Relaxed surfaces of BaAl2O4 (P63)

Miller indices refer to the conventional cell with roughly a = 10.5 Å, c = 8.8 Å. A slab's termination, or an adsorbate's site, needn't be the most stable one. Unless it was free, the lattice is the bulk crystal's, which may come from another functional.

A (0001) slab (32 Al, 16 Ba and 64 O atoms), relaxed in r2SCAN with the first 56 atoms held:
112
Lattice="10.4577 0 0 -5.2289 9.0567 0 0 0 31.7109" pbc="T T F"
Al 7.832 1.394 12.322
Al 2.52 1.577 12.322
Al 0 6.038 12.295
Al 5.335 6.086 12.322
O -0.911 1.633 12.58
O 4.27 7.451 12.58
O -3.359 9.029 12.58
O 4.249 1.647 12.665
O 6.907 2.856 12.665
O 4.53 4.554 12.665
O -0.745 4.536 12.776
O 1.673 6.144 12.776
O -0.928 7.433 12.776
O 1.638 2.844 13.163
Al 5.229 3.019 13.166
O -3.585 6.217 13.163
O 1.947 9.053 13.163
Al -0.108 2.998 13.317
Al 2.686 7.463 13.317
Al -2.578 7.651 13.317
Ba 0 0 14.916
O 5.229 3.019 14.927
Ba 5.26 0.07 15.022
O -0.516 2.909 15.016
Ba 2.659 4.466 15.022
Ba 7.767 4.52 15.022
O 2.968 7.155 15.016
O -2.451 8.049 15.016
Al -0.106 2.971 16.716
Al 5.229 3.019 16.689
Al 2.709 7.479 16.716
Al -2.603 7.663 16.716
O 8.588 0.028 16.974
O 0.959 1.605 16.974
O 6.14 7.423 16.974
O 0.698 4.503 17.06
O -1.678 6.2 17.06
O 0.98 7.41 17.06
O 6.157 1.623 17.17
O 3.556 2.913 17.17
O 5.974 4.52 17.17
O 3.282 0.004 17.557
O 8.814 2.84 17.557
Al 0 6.038 17.56
O 3.591 6.213 17.557
Al 7.807 1.405 17.711
Al 2.543 1.593 17.711
Al 5.337 6.058 17.711
Ba 0 0 19.31
O 0 6.038 19.322
O 7.68 1.007 19.411
O 2.261 1.902 19.411
Ba -2.538 4.536 19.416
Ba 2.569 4.591 19.416
O 5.745 6.147 19.411
Ba -0.031 8.987 19.416
O 8.588 0.016 8.194
O 0.948 1.611 8.194
O 6.15 7.43 8.194
Al -0.034 2.969 8.258
Al 5.229 3.019 8.288
Al 2.674 7.543 8.258
Al -2.641 7.601 8.258
O 0.667 4.494 8.374
O -1.67 6.232 8.374
O 1.003 7.387 8.374
O 6.149 1.629 8.471
O 3.565 2.917 8.471
O 5.972 4.511 8.471
O 3.239 0.017 8.785
O 8.823 2.796 8.785
Al 0 6.038 8.794
O 3.624 6.243 8.785
Al 7.804 1.381 8.911
Al 2.522 1.608 8.911
Al 5.36 6.068 8.911
Ba 0 0 10.508
O 7.7 0.975 10.623
O 2.223 1.901 10.623
Ba -2.534 4.548 10.613
Ba 2.557 4.588 10.613
O 0 6.038 10.554
O 5.764 6.181 10.623
Ba -0.023 8.977 10.613
Al 7.857 1.38 21.106
Al 2.496 1.562 21.106
Al 0 6.038 21.109
Al 5.334 6.114 21.106
O -0.876 1.632 21.317
O 4.254 7.482 21.317
O -3.378 8.999 21.317
O 4.245 1.639 21.421
O 6.916 2.857 21.421
O 4.526 4.561 21.421
O -0.728 4.523 21.613
O 1.675 6.165 21.613
O -0.948 7.425 21.613
Al 5.229 3.019 21.943
O 7.187 0.023 22.009
O 1.656 2.821 22.009
O 6.844 6.212 22.009
Al -0.104 2.967 22.195
Al 2.711 7.483 22.195
Al -2.607 7.663 22.195
Ba 0 0 23.52
Ba 5.011 0.237 23.633
Ba 7.747 4.221 23.633
Ba 2.929 4.599 23.633
O 5.229 3.019 23.694
O -0.657 2.725 23.83
O 3.197 7.125 23.83
O -2.541 8.263 23.83

A (10-10) slab (32 Al, 16 Ba and 64 O atoms), relaxed in r2SCAN with the first 64 atoms held:
112
Lattice="8.7891 0 0 0 10.4577 0 0 0 33.9691" pbc="T T F"
O 2.108 0.698 12.431
Ba 0.07 2.659 12.394
O 2.219 5.974 12.448
Ba 0.07 7.767 12.448
Ba 4.465 2.569 12.518
O 6.503 4.53 12.481
Ba 4.465 7.92 12.464
O 6.613 9.713 12.464
Al 2.609 0 13.966
O 4.37 0 13.966
Al 6.132 0 13.966
Al 2.76 5.337 13.986
Al 6.159 5.335 14.013
O 6.613 1.673 14.071
O 2.606 3.591 14.141
O 4.459 5.745 14.075
O 7 6.873 14.144
O 2.108 8.78 14.128
O 0.065 2.968 15.083
O 2.108 0.98 15.338
Al 1.765 2.709 15.407
Al 7.154 2.686 15.391
O 6.417 4.27 15.379
O 2.023 6.14 15.351
O 6.613 9.53 15.361
Al 1.765 7.855 15.591
Al 7.154 7.88 15.579
O 0.065 8.007 15.977
Ba 4.465 10.426 16.914
O 7 1.947 16.981
O 2.023 3.359 17.012
Ba 4.359 5.229 16.985
Ba 8.753 5.229 16.985
O 6.417 7.099 16.957
O 2.606 8.511 16.988
Ba 0.07 0.031 17.055
O 4.459 2.451 17.992
Al 2.76 2.578 18.39
Al 6.159 2.603 18.378
O 2.219 0.928 18.608
O 6.417 4.318 18.618
O 2.023 6.188 18.59
Al 6.159 7.749 18.562
Al 2.76 7.771 18.578
O 6.503 9.478 18.631
O 4.459 7.49 18.886
O 6.503 1.678 19.841
O 2.606 3.585 19.825
O 7 6.867 19.828
O 0.065 4.712 19.894
O 2.219 8.785 19.898
Al 1.738 0 20.003
Al 7.003 0 20.003
O 8.765 0 20.003
Al 1.765 5.123 19.956
Al 7.154 5.12 19.983
O 2.219 0.745 21.505
Ba 0.07 2.538 21.505
Ba 4.465 2.691 21.521
O 6.613 4.484 21.521
O 2.108 5.927 21.488
Ba 0.07 7.888 21.451
O 6.503 9.759 21.538
Ba 4.465 7.798 21.575
Ba 4.798 0.136 7.948
O 6.384 1.826 7.909
Ba 8.45 5.317 8.039
O 7.215 7.185 8.087
O 4.377 7.865 8.577
Al 6.072 7.763 9.222
Al 6.236 2.565 9.44
O 2.209 0.895 9.507
O 2.069 6.185 9.458
Al 2.965 7.623 9.452
O 6.799 4.201 9.598
O 6.214 9.461 9.706
Al 2.798 2.439 9.817
O 4.461 2.553 9.806
O 1.952 3.616 10.688
O 6.082 6.801 10.733
O 2.558 8.763 10.671
O 6.841 1.639 10.842
Al 1.615 5.329 10.922
O 0.045 10.001 10.948
Al 1.725 10.323 10.861
Al 7.122 10.356 10.896
Al 6.917 5.275 10.954
O 8.676 5.514 11.028
O 4.282 4.943 22.941
O 4.439 0.457 23.022
Al 6.009 5.128 23.047
Al 2.522 5.182 23.015
Al 2.728 0.102 23.073
Al 6.12 0.134 23.108
O 2.447 8.818 23.127
O 1.687 3.657 23.236
O 6.952 1.695 23.299
O 6.347 6.842 23.281
O 0.067 7.905 24.163
Al 7.192 8.019 24.152
O 1.82 0.997 24.263
O 2.404 6.256 24.371
Al 7.359 2.835 24.517
O 6.464 4.273 24.511
Al 1.841 7.893 24.529
O 6.604 9.563 24.462
Al 1.677 2.694 24.747
O 8.771 2.592 25.392
O 2.821 3.273 25.882
Ba 4.056 5.141 25.93
Ba 0.404 10.322 26.021
O 1.989 8.632 26.06

A (0001) slab (32 Al, 16 Ba and 64 O atoms), relaxed in r2SCAN with the first 56 atoms held:
112
Lattice="10.4577 0 0 -5.2289 9.0567 0 0 0 31.779" pbc="T T F"
Ba 0 0 12.295
O 5.229 3.019 12.306
Ba 5.26 0.07 12.401
O -0.516 2.909 12.395
Ba 2.659 4.466 12.401
Ba 7.767 4.52 12.401
O 2.968 7.155 12.395
O -2.451 8.049 12.395
Al -0.106 2.971 14.095
Al 5.229 3.019 14.068
Al 2.709 7.479 14.095
Al -2.603 7.663 14.095
O 8.588 0.028 14.353
O 0.959 1.605 14.353
O 0.698 4.503 14.438
O -1.678 6.2 14.438
O 0.98 7.41 14.438
O 6.14 7.423 14.353
O 6.157 1.623 14.549
O 3.556 2.913 14.549
O 5.974 4.52 14.549
O 3.282 0.004 14.936
O 8.814 2.84 14.936
Al 0 6.038 14.939
O 3.591 6.213 14.936
Al 7.807 1.405 15.09
Al 2.543 1.593 15.09
Al 5.337 6.058 15.09
Ba 0 0 16.689
O 0 6.038 16.701
O 7.68 1.007 16.79
O 2.261 1.902 16.79
Ba -2.538 4.536 16.795
Ba 2.569 4.591 16.795
O 5.745 6.147 16.79
Ba -0.031 8.987 16.795
Al 7.832 1.394 18.489
Al 2.52 1.577 18.489
Al 0 6.038 18.462
Al 5.335 6.086 18.489
O -0.911 1.633 18.747
O 4.27 7.451 18.747
O -3.359 9.029 18.747
O 4.249 1.647 18.833
O 6.907 2.856 18.833
O 4.53 4.554 18.833
O -0.745 4.536 18.944
O 1.673 6.144 18.944
O -0.928 7.433 18.944
O 1.638 2.844 19.331
Al 5.229 3.019 19.334
O -3.585 6.217 19.331
O 1.947 9.053 19.331
Al -0.108 2.998 19.484
Al 2.686 7.463 19.484
Al -2.578 7.651 19.484
O 7.696 0.879 7.937
O 2.142 1.952 7.937
O 0 6.038 7.938
O 5.849 6.226 7.937
Ba 0 0 8.015
Ba 2.394 4.458 8.188
Ba -2.565 4.754 8.188
Ba 0.171 8.901 8.188
Al 7.837 1.374 9.601
Al 2.5 1.583 9.601
Al 5.35 6.1 9.601
Al 0 6.038 9.68
O -0.913 1.627 9.964
O 4.24 1.653 9.995
O 6.906 2.845 9.995
O 4.541 4.559 9.995
O 4.276 7.452 9.964
O -3.363 9.034 9.964
O -0.767 4.548 10.209
O 1.674 6.118 10.209
O -0.906 7.447 10.209
O 1.64 2.873 10.504
Al 5.229 3.019 10.522
O -3.56 6.2 10.504
O 1.92 9.04 10.504
Al -0.113 2.997 10.699
Al 2.69 7.46 10.699
Al -2.577 7.656 10.699
Ba 0 0 21.059
O 5.229 3.019 21.092
Ba 5.235 0.112 21.188
O -0.562 2.834 21.172
Ba 2.708 4.467 21.188
Ba 7.743 4.478 21.188
O 3.056 7.153 21.172
O -2.494 8.127 21.172
Al -0.104 2.968 22.868
Al 5.229 3.019 22.867
Al 2.71 7.483 22.868
Al -2.607 7.663 22.868
O 0.689 4.516 23.037
O -1.662 6.201 23.037
O 0.973 7.396 23.037
O 8.544 0.033 23.121
O 0.985 1.641 23.121
O 6.157 7.383 23.121
O 6.222 1.669 23.279
O 3.563 2.834 23.279
O 5.902 4.554 23.279
Al 0 6.038 23.25
Al 2.602 1.478 23.556
Al 7.876 1.514 23.556
Al 5.208 6.064 23.556
O -1.609 2.874 23.719
O 3.545 6.226 23.719
O -1.935 9.013 23.719

A (10-11) slab (32 Al, 16 Ba and 64 O atoms), relaxed in r2SCAN with the first 43 atoms held:
112
Lattice="10.4577 0 0 5.2289 12.6203 0 0 0 28.3232" pbc="T T F"
O 9.499 6.377 12.036
O 8.785 0.197 12.184
O 4.301 6.501 12.19
Al 13.109 7.034 12.426
O 3.585 0.414 12.513
Ba 7.798 2.965 12.628
Al 7.915 6.899 12.557
Ba 10.458 9.156 12.595
Ba 5.26 9.281 12.622
Ba 2.691 2.926 12.666
Al 5.229 5.165 12.816
Al 10.564 5.218 12.802
O 11.417 11.742 12.954
O 6.902 5.576 13.088
O 6.157 11.891 13.082
O 12.102 5.897 13.315
O 13.236 8.503 13.369
Al 13 12.247 13.491
Al 7.807 12.112 13.622
O 8.196 7.862 13.992
O 9.759 4.357 14.116
O 8.588 10.61 14.053
O 4.484 4.422 14.207
O 7.49 1.031 14.496
O 13.739 10.999 14.488
Al 13.084 9.41 14.858
Al 7.938 9.278 14.986
O 2.451 0.39 15.119
O 11.369 9.418 15.21
O 1.678 3.14 15.298
O 6.209 9.468 15.28
Al 10.458 3.605 15.544
O 6.867 3.477 15.664
Al 5.12 3.695 15.666
Ba 10.458 12.217 15.749
Ba 2.538 5.975 15.83
Al 7.749 1.982 15.942
Ba 7.888 5.936 15.868
Ba 5.197 12.24 15.874
Al 2.603 1.851 16.07
O 4.318 2.202 16.088
O 9.478 2.271 16.14
O 14.008 8.6 16.123
O 12.95 7.858 8.334
O 9.959 11.59 8.302
O 2.831 5.052 8.372
O 11.329 2.976 8.808
O 6.646 8.934 8.793
Ba 12.148 12.549 8.796
Al 2.469 3.525 8.869
Ba 4.595 6.596 8.949
O 6.219 3.621 9.109
O 7.81 6.171 9.14
Ba 11.037 6.357 9.076
Al 7.657 4.49 9.424
O 9.45 8.633 9.398
Al 10.154 10.25 9.414
Ba 2.73 0.045 9.59
Al 7.86 7.927 9.648
Al 5.531 9.903 9.604
O 3.569 2.537 9.726
O 11.91 10.217 9.712
Al 12.908 8.797 9.761
O 8.818 3.429 10.098
O 4.141 9.134 10.165
Al 5.225 2.77 10.288
Al 10.512 2.96 10.356
O 5.672 11.422 10.365
O 5.716 1.109 10.738
O 9.605 11.071 10.902
O 12.325 7.624 10.972
O 11.043 1.48 11.129
O 7.24 7.95 11.305
O 11.13 4.175 11.457
O 5.263 3.763 11.713
Al 5.226 12.587 11.736
Al 10.296 12.423 11.816
O 8.823 9.116 16.517
Al 5.216 8.819 16.648
O 10.561 4.987 16.654
Al 10.576 9.092 16.699
O 4.69 4.948 16.859
O 7.239 1.005 17.272
O 6.02 7.413 17.386
O 1.949 1.239 17.615
O 10.871 7.601 17.617
O 11.325 10.425 17.608
O 4.817 10.032 17.94
Al 10.477 5.943 18.104
Al 5.265 5.992 18.138
O 9.504 12.284 18.368
O 8.875 5.582 18.721
Al 2.677 0.13 18.841
Al 7.943 0.882 18.864
Al 5.284 11.355 18.889
O 9.567 0.129 18.982
O 3.848 6.588 19.038
Ba 12.792 8.872 19.025
Al 7.82 4.287 19.097
O 6.241 4.893 19.11
Ba 8.373 9.025 19.147
O 6.947 11.285 19.137
Al 10.821 11.357 19.081
O 11.648 5.553 19.318
O 8.12 2.632 19.421
Ba 4.924 2.217 19.501
Al 2.84 5.345 19.633
Ba 11.363 2.6 19.718
O 11.995 12.517 19.708
O 10.445 9.929 20.022
O 2.701 1.115 20.237
O 3.22 3.868 20.254

A (10-12) slab (48 Al, 24 Ba and 96 O atoms), relaxed in r2SCAN with the first 63 atoms held:
168
Lattice="10.4577 0 0 0 20.1331 0 0 0 27.6542" pbc="T T F"
O 1.87 4.695 11.642
Al 2.578 16.372 11.679
Ba 2.691 19.934 11.847
Ba 7.798 19.983 11.823
Ba 2.659 9.804 11.877
Ba 7.767 9.853 11.854
Al 7.855 13.42 12.006
Al 2.709 13.255 12.086
O 7.176 4.971 12.156
O 8.511 15.044 12.153
O 9.499 3.275 12.331
O 6.14 13.317 12.343
O 5.229 8.461 12.424
O 0.98 13.342 12.426
O 4.301 3.345 12.515
O 9.941 8.401 12.552
Al 0.106 1.934 12.695
Al 5.229 1.879 12.691
Al 2.651 3.777 12.906
Al 7.915 3.608 12.988
O 8.78 12.254 12.954
O 7.49 17.561 12.992
O 6.902 2.185 13.078
O 1.644 2.419 13.394
O 3.591 12.482 13.396
O 2.451 16.756 13.382
Al 0 12.326 13.475
Al 5.337 12.41 13.602
O 9.759 0.706 13.673
Ba 0 5.74 13.732
O 0.698 10.727 13.694
Ba 5.229 15.806 13.732
O 4.484 0.739 13.78
Ba 5.26 5.849 13.796
O 5.974 10.791 13.787
Ba 10.426 15.789 13.858
Al 5.229 9.23 14.009
Al 10.352 9.199 14.054
O 2.778 4.877 14.262
O 1.678 19.312 14.413
O 3.556 9.345 14.488
O 8.196 4.072 14.652
Al 2.603 17.846 14.743
Al 7.749 18.011 14.663
Al 0 19.677 14.793
O 0.959 8.083 14.883
O 8.814 9.448 14.868
O 4.318 18.174 14.87
O 9.478 18.224 14.941
O 6.867 19.518 14.867
Al 5.12 19.724 14.938
O 6.157 8.184 15.051
O 0 13.095 15.06
O 5.745 13.233 15.092
O 8.588 6.663 15.571
Al 7.807 8.224 15.633
Al 2.543 8.393 15.551
O 7.099 16.68 15.596
Ba 2.538 1.705 15.807
Ba 7.888 1.656 15.831
Ba 2.569 11.834 15.777
Ba 7.92 11.786 15.8
Al 2.626 5.272 15.96
O 0.968 0.834 8.185
Ba 7.692 17.525 8.207
O 9.532 11.548 8.349
Ba 2.476 17.7 8.251
Al 2.587 1.269 8.439
O 4.417 11.608 8.401
O 4.927 16.729 8.439
O 10.248 16.657 8.482
O 2.401 13.667 8.584
O 2.946 2.849 8.704
O 3.711 0.009 8.8
O 6.219 1.702 8.789
Al 0.112 10.3 8.932
O 1.729 10.669 8.881
Al 2.803 12.036 9.001
O 2.431 5.59 9.15
Al 5.215 10.285 9.071
Al 8.07 11.772 9.152
Al 7.698 2.392 9.287
O 6.889 10.588 9.288
Al 5.295 0.413 9.54
O 8.865 1.145 9.516
Ba 0.609 4.012 9.502
O 7.821 4.076 9.558
Ba 4.673 4.293 9.609
Ba 0.266 14.193 9.618
Al 0.068 0.532 9.657
Ba 4.927 14.165 9.665
O 6.082 18.954 9.732
O 4.612 8.939 9.855
O 9.827 9.16 9.93
Al 5.161 17.446 10.017
O 0.529 19.001 9.993
Al 10.343 17.401 10.066
O 8.014 13.06 10.236
O 6.699 6.907 10.262
Al 7.823 5.602 10.634
O 8.678 17.522 10.559
O 9.468 6.239 10.699
Al 2.471 6.157 10.763
O 3.085 12.165 10.755
O 3.562 17.558 10.777
Al 5.229 7.616 10.858
Al 10.295 7.76 10.947
O 6.192 16.287 10.853
O 0.951 16.389 11.029
O 0.663 1.321 11.102
O 1.553 7.586 11.1
O 5.139 0.926 11.199
O 4.137 6.326 11.27
O 3.345 14.822 11.619
Al 7.734 16.525 11.638
Al 7.914 5.113 16.01
O 1.91 16.887 16.044
O 3.25 6.887 16.118
O 4.205 15.197 16.137
O 0.121 0.436 16.306
O 0.939 5.061 16.413
O 6.189 5.119 16.371
O 4.644 0.328 16.48
Al 10.456 13.758 16.706
Al 5.388 14.024 16.65
O 1.68 14.031 16.827
O 9.426 15.166 16.803
O 2.228 9.447 16.948
Al 2.637 15.452 16.856
O 3.571 4.134 16.977
Al 7.885 16 17.025
O 8.714 4.279 17.36
O 7.636 8.575 17.399
Al 5.276 4.085 17.451
O 4.735 12.621 17.523
O 6.658 14.839 17.525
O 6.033 2.473 17.66
Al 0.004 4.229 17.664
O 10.059 12.289 17.664
O 0.514 2.585 17.933
Al 0.003 0.912 17.971
Al 5.186 0.935 18.009
Ba 5.047 7.314 17.952
Ba 0.45 7.401 17.95
Ba 4.909 17.302 17.954
O 8.06 17.547 18.09
O 8.801 0.473 18.381
Al 5.346 11.33 18.387
Al 7.784 19.216 18.359
Al 8.063 9.812 18.455
O 7.047 11.159 18.502
O 2.811 16.023 18.467
Ba 0.937 17.467 18.475
Al 2.791 9.495 18.654
O 4.517 9.906 18.712
Al 0.284 11.123 18.697
O 6.22 19.814 18.659
O 3.745 1.413 18.968
O 9.64 9.832 19.048
O 1.059 0.128 19.099
O 5.404 4.752 19.077
O 0.369 5.078 19.142
O 2.687 7.815 19.09
Al 2.745 0.041 19.266
O 1.834 10.834 19.258
O 3.285 18.621 19.354
Ba 7.607 3.529 19.47
Ba 2.642 4.034 19.464
